Relaxed crystal structures

AgAuCF6 (P63mc), relaxed in r2SCAN+rVV10:
{"group": "P6_3mc", "cell": {"a": 6.249, "c": 8.301}, "sites": [["Ag", "2b", "1/3", "2/3", 0], ["Au", "2b", "1/3", "2/3", 0.5022], ["C", "2a", 0, 0, 0.1085], ["F", "2a", 0, 0, 0.4489], ["F", "2b", "1/3", "2/3", 0.2654], ["F", "2b", "1/3", "2/3", 0.741], ["F", "6c", 0.115, 0.885, 0.1616]]}

AgAuCF6 (P-1), relaxed in r2SCAN+rVV10:
{"group": "P-1", "cell": {"a": 4.737, "b": 4.204, "c": 12.522, "alpha": 84.1, "beta": 90.18, "gamma": 98.44}, "sites": [["Ag", "2i", 0.2408, 0.6194, 0.0586], ["Au", "2i", 0.733, 0.9218, 0.2062], ["C", "2i", 0.7035, 0.9577, 0.3645], ["F", "2i", 0.7519, 0.8543, 0.0417], ["F", "2i", 0.0165, 0.6288, 0.2285], ["F", "2i", 0.4578, 0.222, 0.1706], ["F", "2i", 0.9262, 0.1494, 0.3975], ["F", "2i", 0.4647, 1.0715, 0.3853], ["F", "2i", 0.6943, 0.6666, 0.4177]]}

AgAuCF6 (P1), relaxed in r2SCAN+rVV10:
{"group": "P1", "cell": {"a": 3.976, "b": 4.382, "c": 8.499, "alpha": 78.99, "beta": 67.96, "gamma": 94.92}, "sites": [["Ag", "1a", 0, 0, 0], ["Au", "1a", 0.5012, 0.5063, -0.0052], ["F", "1a", 0.4374, 0.1064, 0.1656], ["F", "1a", 0.5654, 0.9074, 0.8253], ["C", "1a", 0.5663, 0.3773, 0.4881], ["F", "1a", 0.6902, 0.5247, 0.5829], ["F", "1a", 0.2607, 0.1756, 0.5919], ["F", "1a", 0.8171, 0.2248, 0.4004], ["F", "1a", 0.4952, 0.5901, 0.3758]]}

AgAuCF6 (P-1), relaxed in r2SCAN+rVV10:
{"group": "P-1", "cell": {"a": 4.165, "b": 4.166, "c": 54.776, "alpha": 91.21, "beta": 88.12, "gamma": 88.21}, "sites": [["Au", "1a", 0, 0, 0], ["Au", "1e", 0.5, 0.5, 0], ["Au", "2i", 0.4504, 0.0373, 0.0356], ["Au", "2i", 0.9498, 0.5379, 0.0358], ["F", "2i", 0.8029, 0.1546, 0.0681], ["F", "2i", 1.304, 0.6548, 0.0681], ["Ag", "2i", 1.2732, 0.1761, 0.0931], ["Ag", "2i", 0.7714, 0.6785, 0.0954], ["F", "2i", 0.2444, 0.6993, 0.1215], ["F", "2i", 0.7414, 0.1957, 0.1215], ["Ag", "2i", 1.2295, 0.2148, 0.1465], ["Ag", "2i", 0.707, 0.6956, 0.151], ["F", "2i", 0.1909, -0.2724, 0.1753], ["F", "2i", 0.7175, 0.201, 0.1754], ["Au", "2i", 0.063, 0.0904, 0.1992], ["F", "2i", 0.4152, -0.0186, 0.2186], ["F", "2i", 0.94, 0.4569, 0.2186], ["C", "2i", 0.1096, 0.1919, 0.2737], ["F", "2i", 0.3032, 0.3762, 0.2611], ["F", "2i", 0.9425, 0.0138, 0.2586], ["F", "2i", 0.2814, 0.0009, 0.2876], ["F", "2i", 0.9084, 0.3739, 0.2876], ["C", "2i", 0.573, 0.7023, 0.3376], ["F", "2i", 0.7602, 0.8794, 0.3237], ["F", "2i", 0.3986, 0.5175, 0.3236], ["F", "2i", 0.7531, 0.5195, 0.3515], ["F", "2i", 0.3798, 0.8925, 0.3515], ["C", "2i", 0.0444, 0.2207, 0.4015], ["F", "2i", 0.232, 0.3969, 0.3876], ["F", "2i", 0.8692, 0.0363, 0.3876], ["F", "2i", 0.2242, 0.0377, 0.4155], ["F", "2i", 0.8522, 0.4118, 0.4155], ["C", "2i", 0.516, 0.7396, 0.4656], ["F", "2i", 0.6974, 0.9218, 0.4516], ["F", "2i", 0.3471, 0.549, 0.4516], ["F", "2i", 0.7024, 0.5631, 0.4795], ["F", "2i", 0.317, 0.9246, 0.4795]]}

AgAuCF6 (P-1), relaxed in r2SCAN+rVV10:
{"group": "P-1", "cell": {"a": 4.211, "b": 4.222, "c": 54.974, "alpha": 90.26, "beta": 86.2, "gamma": 89.2}, "sites": [["Au", "1a", 0, 0, 0], ["Au", "1e", 0.5, 0.5, 0], ["Au", "2i", 0.4377, 0.0046, 0.0348], ["Au", "2i", 0.9363, 0.5038, 0.0349], ["F", "2i", 0.7054, 0.0149, 0.0709], ["F", "2i", 0.1989, 0.5229, 0.0709], ["Ag", "2i", 0.1786, 0.0257, 0.0925], ["Ag", "2i", 0.6584, 0.5077, 0.0944], ["F", "2i", 0.0976, 0.523, 0.123], ["F", "2i", 0.6294, -0.0096, 0.1229], ["Au", "2i", 0.9614, 0.8768, 0.146], ["F", "2i", 0.292, 0.7672, 0.1685], ["F", "2i", 0.8301, 0.2286, 0.1684], ["Ag", "2i", 0.3565, 0.3163, 0.1932], ["F", "2i", 0.3445, 0.8307, 0.219], ["F", "2i", 0.8469, 0.3285, 0.2188], ["Ag", "2i", 0.8433, 0.8276, 0.2194], ["C", "2i", 0.1725, 0.2126, 0.2769], ["F", "2i", 0.3428, 0.3657, 0.2598], ["F", "2i", 0.9811, 0.0114, 0.2667], ["F", "2i", 0.3642, 0.0526, 0.2907], ["F", "2i", 0.9984, 0.4172, 0.2906], ["C", "2i", 0.6382, 0.7377, 0.3396], ["F", "2i", 0.8302, 0.9162, 0.3256], ["F", "2i", 0.4692, 0.556, 0.3258], ["F", "2i", 0.81, 0.5571, 0.3535], ["F", "2i", 0.4438, 0.922, 0.3535], ["C", "2i", 0.0843, 0.2432, 0.4026], ["F", "2i", 0.2776, 0.4213, 0.3887], ["F", "2i", 0.9151, 0.0629, 0.3887], ["F", "2i", 0.2544, 0.0609, 0.4165], ["F", "2i", 0.89, 0.4275, 0.4165], ["C", "2i", 0.5296, 0.7476, 0.4657], ["F", "2i", 0.7151, 0.9334, 0.4518], ["F", "2i", 0.3681, 0.56, 0.4518], ["F", "2i", 0.708, 0.5732, 0.4796], ["F", "2i", 0.3273, 0.9239, 0.4796]]}

AgAuCF6 (P-1), relaxed in r2SCAN+rVV10:
{"group": "P-1", "cell": {"a": 4.153, "b": 4.148, "c": 56.319, "alpha": 90.5, "beta": 87.71, "gamma": 88.45}, "sites": [["Au", "2i", 0.2461, -0.0035, 0.0177], ["Au", "2i", 0.7458, 0.4972, 0.0178], ["Au", "2i", 0.7559, -0.0254, 0.0528], ["Au", "2i", 0.2488, 0.4764, 0.0522], ["F", "2i", 0.8307, 0.3723, 0.0816], ["F", "2i", 0.34, 0.8786, 0.0809], ["Ag", "2i", 0.827, 0.8586, 0.1362], ["Ag", "2i", 0.3338, 0.3557, 0.1042], ["F", "2i", 0.8229, 0.3568, 0.1318], ["F", "2i", 0.3291, 0.8393, 0.1311], ["Ag", "2i", 0.4683, 0.5362, 0.1792], ["F", "2i", 0.9714, 0.5634, 0.1773], ["F", "2i", 0.4928, 0.0383, 0.1768], ["Ag", "2i", 0.798, 0.8612, 0.2214], ["F", "2i", 0.2971, 0.8469, 0.2223], ["F", "2i", 0.7853, 0.3606, 0.2226], ["C", "2i", 0.109, 0.2043, 0.2793], ["F", "2i", 0.2802, 0.3651, 0.2634], ["F", "2i", 0.9167, 0.0043, 0.2684], ["F", "2i", 0.3033, 0.0343, 0.2928], ["F", "2i", 0.9299, 0.4078, 0.2928], ["C", "2i", 0.5898, 0.7268, 0.3416], ["F", "2i", 0.7784, 0.9066, 0.3279], ["F", "2i", 0.4148, 0.5427, 0.3281], ["F", "2i", 0.7698, 0.5423, 0.3551], ["F", "2i", 0.3963, 0.9161, 0.3551], ["C", "2i", 0.0566, 0.2354, 0.4039], ["F", "2i", 0.2462, 0.4151, 0.3904], ["F", "2i", 0.8817, 0.0521, 0.3904], ["F", "2i", 0.2355, 0.0497, 0.4175], ["F", "2i", 0.8631, 0.4245, 0.4175], ["C", "2i", 0.5221, 0.7442, 0.4664], ["F", "2i", 0.7065, 0.9288, 0.4528], ["F", "2i", 0.3537, 0.5544, 0.4528], ["F", "2i", 0.7065, 0.5653, 0.4801], ["F", "2i", 0.3216, 0.9281, 0.4799]]}

AgAuCF6 (P21), relaxed in r2SCAN+rVV10:
{"group": "P2_1", "cell": {"a": 32.915, "b": 5.334, "c": 5.697, "beta": 85.53}, "sites": [["Au", "2a", 0.0567, 0.125, 0.701], ["Au", "2a", 0.0131, 0.6266, 0.4865], ["Au", "2a", 0.0564, 0.2755, 0.2005], ["Au", "2a", 0.0134, 0.7744, -0.0125], ["Ag", "2a", 0.1197, -0.1168, 0.4074], ["Ag", "2a", 0.1193, 0.5147, 0.9072], ["F", "2a", 0.075, 0.7971, 0.1207], ["F", "2a", 0.0747, 0.6041, 0.6209], ["F", "2a", 0.1209, 0.093, 0.7799], ["F", "2a", 0.1204, 0.3074, 0.2826], ["Ag", "2a", 0.1927, -0.0421, 0.8139], ["Ag", "2a", 0.1915, 0.437, 0.3139], ["F", "2a", 0.1726, 0.7619, 0.1212], ["F", "2a", 0.1732, 0.6425, 0.6276], ["F", "2a", 0.2111, 0.1275, 0.5004], ["F", "2a", 0.2107, 0.2652, -0.0041], ["C", "2a", 0.2836, 0.7574, 0.3388], ["F", "2a", 0.2588, 0.7581, 0.1653], ["F", "2a", 0.2623, 0.7067, 0.5408], ["F", "2a", 0.3011, 0.979, 0.3509], ["F", "2a", 0.3115, 0.5816, 0.2978], ["C", "2a", 0.3379, 0.2032, 0.8179], ["F", "2a", 0.3055, 0.3504, 0.8264], ["F", "2a", 0.326, -0.0346, 0.83], ["F", "2a", 0.3599, 0.2536, 0.9973], ["F", "2a", 0.3604, 0.2413, 0.6179], ["C", "2a", 0.4098, 0.7483, 0.2888], ["F", "2a", 0.3875, 0.7553, 0.1056], ["F", "2a", 0.3857, 0.7462, 0.4861], ["F", "2a", 0.4335, 0.949, 0.286], ["F", "2a", 0.4325, 0.5429, 0.2779], ["C", "2a", 0.4661, 0.2497, 0.7653], ["F", "2a", 0.4433, 0.4549, 0.773], ["F", "2a", 0.4422, 0.0492, 0.7795], ["F", "2a", 0.4894, 0.2503, 0.9444], ["F", "2a", 0.4892, 0.2439, 0.5647]]}

CdAuCF6 (P21), no spin, relaxed in r2SCAN+rVV10:
{"group": "P2_1", "cell": {"a": 36.067, "b": 5.475, "c": 4.97, "beta": 84.36}, "sites": [["Au", "2a", 0.0388, 0.1234, 0.6584], ["Au", "2a", 0.034, 0.625, 0.6656], ["Au", "2a", 0.0388, 0.3749, 0.1584], ["Au", "2a", 0.034, 0.8734, 0.1656], ["Cd", "2a", 0.1217, -0.0356, 0.609], ["Cd", "2a", 0.1213, 0.532, 1.1088], ["F", "2a", 0.1028, 0.906, 0.0639], ["F", "2a", 0.1028, 0.5911, 0.5642], ["F", "2a", 0.1481, 0.2605, 0.8292], ["F", "2a", 0.1481, 0.2367, 0.3284], ["Cd", "2a", 0.1938, 0.0389, 1.036], ["Cd", "2a", 0.1936, 0.4575, 0.5352], ["F", "2a", 0.1677, 0.7634, 0.3169], ["F", "2a", 0.1678, 0.7323, 0.8176], ["F", "2a", 0.2175, 0.1078, 0.617], ["F", "2a", 0.219, 0.384, 0.1197], ["C", "2a", 0.2781, 0.7929, 0.3441], ["F", "2a", 0.2577, 0.8234, 0.1373], ["F", "2a", 0.2572, 0.6899, 0.5503], ["F", "2a", 0.2905, 1.0057, 0.4176], ["F", "2a", 0.3063, 0.6465, 0.2706], ["C", "2a", 0.3368, 0.2344, 0.8077], ["F", "2a", 0.3053, 0.3573, 0.806], ["F", "2a", 0.3293, 0.0036, 0.8744], ["F", "2a", 0.3573, 0.3318, 0.9859], ["F", "2a", 0.3553, 0.2425, 0.5641], ["C", "2a", 0.4079, 0.728, 0.3399], ["F", "2a", 0.3865, 0.7987, 0.153], ["F", "2a", 0.3894, 0.7515, 0.582], ["F", "2a", 0.4383, 0.8644, 0.3251], ["F", "2a", 0.4174, 0.4956, 0.3001], ["C", "2a", 0.464, 0.3059, 0.7903], ["F", "2a", 0.4549, 0.5404, 0.7797], ["F", "2a", 0.4333, 0.172, 0.8182], ["F", "2a", 0.4834, 0.2688, 0.9989], ["F", "2a", 0.4842, 0.2441, 0.5644]]}

AgAuF2 (C2/m), relaxed in r2SCAN+rVV10:
{"group": "C2/m", "cell": {"a": 7.729, "b": 3.085, "c": 4.978, "beta": 96.45}, "sites": [["Ag", "2a", 0, 0, 0], ["Au", "2d", 0, 0.5, 0.5], ["F", "4i", 0.2836, 0, 0.2359]]}

AgAuF2 (R-3m), relaxed in r2SCAN+rVV10:
{"group": "R-3m", "cell": {"a": 3.026, "c": 22.362}, "sites": [["Au", "3a", 0, 0, 0], ["Ag", "3b", 0, 0, 0.5], ["F", "6c", 0, 0, 0.0921]]}

AgAuCF6 (P-1), relaxed in r2SCAN+rVV10:
{"group": "P-1", "cell": {"a": 4.231, "b": 4.234, "c": 27.597, "alpha": 86.69, "beta": 88.39, "gamma": 87.55}, "sites": [["Ag", "2i", 0.1706, 0.4789, 0.192], ["Ag", "2i", 0.3245, 0.9974, 0.8597], ["Au", "2i", 0.0407, 0.6901, 0.0351], ["Au", "2i", 0.4639, 0.804, 0.9653], ["C", "2i", -0.0157, 0.7276, 0.5677], ["C", "2i", 0.5177, 0.7977, 0.3073], ["F", "2i", 0.1905, 0.4651, 0.4044], ["F", "2i", 0.174, 0.9787, 0.1934], ["F", "2i", 0.167, 0.0263, 0.0923], ["F", "2i", 0.2033, 0.087, 0.4603], ["F", "2i", 0.1489, 0.9037, 0.5951], ["F", "2i", 0.1817, 0.5584, 0.5404], ["F", "2i", 0.3225, 0.6102, 0.287], ["F", "2i", 0.3504, -0.006, 0.3347], ["F", "2i", 0.2834, 0.3784, 0.6652], ["F", "2i", 0.3247, 0.4632, 0.9073], ["F", "2i", 0.329, 0.5242, 0.8064], ["F", "2i", 0.3225, 0.0389, 0.7266]]}
